Relaxed surfaces of TlCuZn2As2S6 (I-42m)

Miller indices refer to the conventional cell with roughly a = 9.8 Å, c = 10.8 Å. A slab's termination, or an adsorbate's site, needn't be the most stable one. Unless it was free, the lattice is the bulk crystal's, which may come from another functional.

A (100) slab (12 As, 6 Cu, 36 S, 6 Tl and 12 Zn atoms), relaxed in r2SCAN with the first 30 atoms held:
72
Lattice="9.906 0 0 0 10.7356 0 0 0 29.259" pbc="T T F"
Tl 4.953 1.607 12.153
Cu 0 2.684 12.153
Zn 2.223 5.368 12.153
Zn 7.683 5.368 12.153
Cu 0 8.052 12.153
Tl 4.953 9.128 12.153
S 1.516 1.307 13.184
S 8.39 9.428 13.184
S 3.674 3.961 13.432
S 6.232 6.774 13.432
S 8.875 4.061 13.669
S 1.031 6.675 13.669
Zn 0 0 14.376
As 7.258 2.699 14.458
As 2.648 8.037 14.458
As 2.305 2.669 14.801
As 7.601 8.066 14.801
Zn 4.953 5.368 14.883
S 3.922 1.307 15.59
S 5.984 9.428 15.59
S 8.627 1.406 15.827
S 1.279 9.329 15.827
S 6.469 4.061 16.075
S 3.437 6.675 16.075
Zn 2.73 0 17.106
Zn 7.176 0 17.106
Cu 4.953 2.684 17.106
Tl 0 3.761 17.106
Tl 0 6.975 17.106
Cu 4.953 8.052 17.106
Cu 4.935 7.804 7.83
S 3.106 8.851 7.828
S 3.47 4.238 8.139
Tl 0.215 5.63 8.099
S 6.65 6.611 8.133
S 9.026 9.068 8.301
Zn 3.598 0.262 8.523
S 1.654 1.431 8.494
S 5.7 0.534 9.288
As 7.183 2.315 9.389
Zn 5.036 5.377 9.37
As 2.061 7.769 9.605
As 7.522 8.145 9.657
Zn 0.088 10.683 9.689
As 2.764 2.955 9.812
S 1.004 4.124 10.646
S 8.898 6.633 10.689
S 6.222 3.918 10.834
S 8.5 1.3 10.918
S 3.731 6.765 10.88
S 1.59 9.399 11.055
S 3.34 4.009 18.188
S 6.392 6.622 18.25
S 1.2 1.328 18.326
S 8.621 9.29 18.396
S 6.02 1.336 18.548
S 4.033 9.55 18.619
As 2.31 8.345 19.365
Zn 4.919 5.211 19.484
As 2.713 2.464 19.719
As 7.515 2.738 19.654
As 7.357 7.929 19.792
Zn 9.773 0.099 19.887
Zn 1.389 5.605 20.634
S 8.938 6.373 20.633
S 3.338 6.774 20.674
S 1.184 3.442 21.006
S 5.975 3.74 20.951
S 1.532 9.665 21.115
S 8.246 1.236 21.154
Tl 5.169 0.634 21.284
Cu 0.226 7.981 21.294

A (101) slab (8 As, 4 Cu, 24 S, 4 Tl and 8 Zn atoms), relaxed in r2SCAN with the first 16 atoms held:
48
Lattice="8.8248 0 0 3.265 8.1986 0 0 0 29.2176" pbc="T T F"
Cu 9.972 6.763 12.789
S 4.704 4.735 12.862
S 7.816 0.562 12.969
Zn 7.092 4.809 12.975
S 7.705 7.057 12.964
Tl 3.272 2.219 13.519
As 6.524 1.639 14.473
S 10.564 5.333 14.48
S 7.816 3.469 14.737
As 3.918 5.856 14.745
Tl 1.317 0.893 15.699
S 4.44 4.257 16.248
Zn 9.588 6.502 16.243
S 7.273 6.763 16.253
S 7.275 0.494 16.355
Cu 6.707 4.548 16.429
S 4.689 1.419 7.183
As 6.446 2.589 7.784
Tl 8.975 6.555 8.238
Zn 3.72 2.592 8.939
S 1.492 3.033 8.889
S 5.172 4.396 8.889
S 7.398 0.803 9.022
Cu 0.73 1.006 9.454
Zn 4.235 5.649 10.725
S 10.686 5.874 10.74
As 7.28 7.62 10.817
S 5.006 7.838 10.829
S 7.805 3.94 10.913
S 4.552 1.632 10.999
As 10.08 3.705 11.041
Zn 6.982 1.702 11.115
Zn 3.691 5.454 18.103
As 9.508 3.317 18.177
S 4.655 7.686 18.219
S 10.132 5.517 18.304
S 4.281 1.361 18.389
As 6.907 7.367 18.401
Zn 6.6 1.268 18.492
S 7.269 3.557 18.478
Cu 3.385 2.807 19.764
S 4.372 4.735 20.196
Zn 0.805 0.615 20.279
S 1.219 2.848 20.328
S 10.682 8.133 20.328
Tl 7.269 5.398 20.98
As 3.065 6.28 21.434
S 4.801 7.48 22.035

A (100) slab (12 As, 6 Cu, 36 S, 6 Tl and 12 Zn atoms), relaxed in r2SCAN with the first 37 atoms held:
72
Lattice="9.906 0 0 0 10.7356 0 0 0 30.7748" pbc="T T F"
Tl 4.953 1.607 12.153
Cu 0 2.684 12.153
Zn 2.223 5.368 12.153
Zn 7.683 5.368 12.153
Cu 0 8.052 12.153
Tl 4.953 9.128 12.153
S 1.516 1.307 13.184
S 8.39 9.428 13.184
S 3.674 3.961 13.432
S 6.232 6.774 13.432
S 8.875 4.061 13.669
S 1.031 6.675 13.669
Zn 0 0 14.376
As 7.258 2.699 14.458
As 2.648 8.037 14.458
As 2.305 2.669 14.801
As 7.601 8.066 14.801
Zn 4.953 5.368 14.883
S 3.922 1.307 15.59
S 5.984 9.428 15.59
S 8.627 1.406 15.827
S 1.279 9.329 15.827
S 6.469 4.061 16.075
S 3.437 6.675 16.075
Zn 2.73 0 17.106
Zn 7.176 0 17.106
Cu 4.953 2.684 17.106
Tl 0 3.761 17.106
Tl 0 6.975 17.106
Cu 4.953 8.052 17.106
S 3.437 4.061 18.137
S 6.469 6.675 18.137
S 1.279 1.406 18.385
S 8.627 9.329 18.385
S 5.984 1.307 18.622
S 3.922 9.428 18.622
Zn 4.953 5.368 19.329
S 3.415 4.145 8.112
S 6.491 6.59 8.112
S 1.108 1.641 8.266
S 8.798 9.094 8.266
Tl 8.997 4.183 8.384
Tl 0.909 6.553 8.384
Zn 4.953 5.368 9.306
Zn 0 0 9.533
As 7.14 2.379 9.558
As 2.576 2.696 9.587
As 7.33 8.039 9.587
As 2.766 8.356 9.558
S 1.033 4.085 10.682
S 8.873 6.651 10.682
S 6.2 3.987 10.887
S 3.706 6.748 10.887
S 8.455 1.328 10.993
S 1.451 9.407 10.993
As 7.551 2.628 19.5
As 2.355 8.107 19.5
As 2.802 2.563 19.698
As 7.104 8.172 19.698
Zn 0 0 19.894
S 1.189 3.866 20.597
S 8.717 6.87 20.597
S 6.116 3.878 20.842
S 3.79 6.857 20.842
S 8.411 1.295 21.157
S 1.495 9.441 21.157
Zn 7.817 5.118 21.676
Zn 2.089 5.618 21.676
Cu 9.539 3.044 21.96
Cu 0.367 7.691 21.96
S 9.131 4.609 23.457
S 0.775 6.127 23.457

A (110) slab (8 As, 4 Cu, 24 S, 4 Tl and 8 Zn atoms), relaxed in r2SCAN with the first 22 atoms held:
48
Lattice="8.8248 0 0 -2.2948 8.5212 0 0 0 27.1797" pbc="T T F"
As 4.229 0.159 11.045
Tl 0.978 1.276 11.045
As -0.946 4.125 11.045
S 5.556 4.277 11.045
S 2.685 6.477 11.045
Tl 5.552 7.246 11.045
S 5.522 0.884 12.746
S -0.582 5.562 12.746
S 2.41 3.144 12.853
Zn 4.797 3.087 12.975
Zn 1.733 5.435 12.975
S 2.146 0.003 14.205
S -0.555 2.072 14.205
As 4.888 6.379 14.305
Cu 4.412 0 14.547
Cu -1.147 4.261 14.547
As 1.623 2.119 14.789
S 5.411 4.263 14.89
S 2.71 6.333 14.89
Zn 7.293 1.174 16.119
Zn -0.763 7.347 16.119
S 5.675 7.405 16.241
S 5.347 4.161 7.174
S 2.628 6.245 7.174
As 1.599 2.086 7.324
S 8.287 1.946 7.84
As 4.739 6.184 7.776
S -0.276 8.508 7.84
Cu 7.417 3.938 7.95
Cu 1.874 8.186 7.95
Zn 4.744 3.034 9.187
Zn 1.696 5.37 9.187
S 5.531 0.844 9.314
S -0.624 5.56 9.314
S 2.447 3.193 9.359
S 4.992 1.311 16.323
S -0.032 5.162 16.323
Tl 2.517 3.285 17.644
S 2.291 0.148 18.009
S -0.452 2.251 18.009
As 7.562 4.412 18.08
As 2.294 8.449 18.08
Tl 4.485 5.853 18.623
Zn 7.205 0.971 19.534
Zn -0.936 7.21 19.534
S 4.972 1.329 19.761
S -0.01 5.147 19.761
S 5.867 7.657 20.333

A (301) slab (16 As, 8 Cu, 48 S, 8 Tl and 16 Zn atoms), relaxed in r2SCAN:
96
Lattice="9.906 0 0 4.953 16.8478 0 0 0 26.9094" pbc="T T F"
S 1.252 1.351 7.072
S 9.787 11.112 7.427
S 5.59 0.447 7.619
S 3.354 3.861 7.628
S 3.85 11.544 7.565
S 5.461 14.46 7.642
Tl 10.105 4.321 7.763
As 13.334 13.681 7.88
Zn 5.053 16.677 8.237
As 7.137 1.711 8.36
S 6.474 6.126 8.374
Zn 11.796 10.516 8.433
Cu 4.807 7.446 8.469
As 2.702 1.988 8.669
Tl 9.718 13.662 8.699
Zn 8.206 10.493 8.884
Zn 4.894 4.517 9.175
S 3.164 8.58 9.168
Cu 4.854 12.655 9.444
S 8.862 8.353 9.455
S 8.265 0.118 9.633
S 1.084 2.856 10.133
As 11.879 6.848 10.11
S 6.008 2.74 10.238
S 6.48 11.32 10.192
As 7.33 6.904 10.356
S 11.028 11.413 10.5
Tl 9.984 16.685 10.589
S 8.82 5.278 10.803
S 13.423 13.756 10.945
Cu 9.862 1.033 10.969
S 3.659 5.5 11.002
Zn 9.892 9.448 11.339
S 6.488 16.312 11.583
Zn 7.539 3.58 11.773
Zn 2.37 3.655 11.848
As 7.793 12.318 11.843
S 11.398 7.851 12.075
As 12.505 12.019 12.138
Zn 4.991 14.784 12.461
S 3.76 1.899 12.649
Cu 9.895 6.174 12.643
S 8.817 1.961 12.848
Tl 5.04 7.303 12.798
S 8.372 10.395 12.855
As 7.254 0.422 13.349
S 10.998 13.2 13.28
S 6.205 12.937 13.395
S 6.209 4.669 13.514
As 2.299 0.341 13.559
S 11.002 4.41 13.627
S 8.375 7.212 14.053
Tl 5.014 10.306 14.111
S 8.815 15.65 14.063
Cu 9.891 11.434 14.264
S 13.665 15.709 14.259
Zn 4.991 2.823 14.447
As 2.603 5.592 14.77
S 11.397 9.762 14.837
As 7.795 5.29 15.067
Zn 7.535 14.029 15.134
Zn 12.272 13.957 15.059
S 6.49 1.297 15.325
Zn 9.893 8.161 15.571
S 3.653 12.114 15.909
Cu 9.86 16.582 15.941
S 3.518 3.853 15.963
S 8.816 12.331 16.104
Tl 9.977 0.918 16.328
S 11.031 6.197 16.409
As 7.327 10.703 16.55
S 6.479 6.29 16.714
S 6.008 14.87 16.673
As 11.87 10.77 16.802
S 10.985 14.755 16.774
S 3.31 0.647 17.277
Cu 4.851 4.96 17.462
S 8.861 9.256 17.454
Zn 4.893 13.094 17.736
S 3.15 9.042 17.756
Zn 8.205 7.116 18.024
Tl 9.734 3.942 18.213
As 12.603 15.621 18.241
Cu 4.803 10.168 18.442
Zn 11.794 7.095 18.476
S 6.473 11.483 18.533
As 7.139 15.898 18.55
Zn 5.049 0.935 18.675
As 3.428 3.932 19.028
Tl 10.102 13.283 19.14
S 0.637 0.311 19.294
S 5.457 3.15 19.275
S 3.852 6.07 19.34
S 13.256 13.748 19.282
S 9.785 6.496 19.481
S 11.152 16.256 19.837
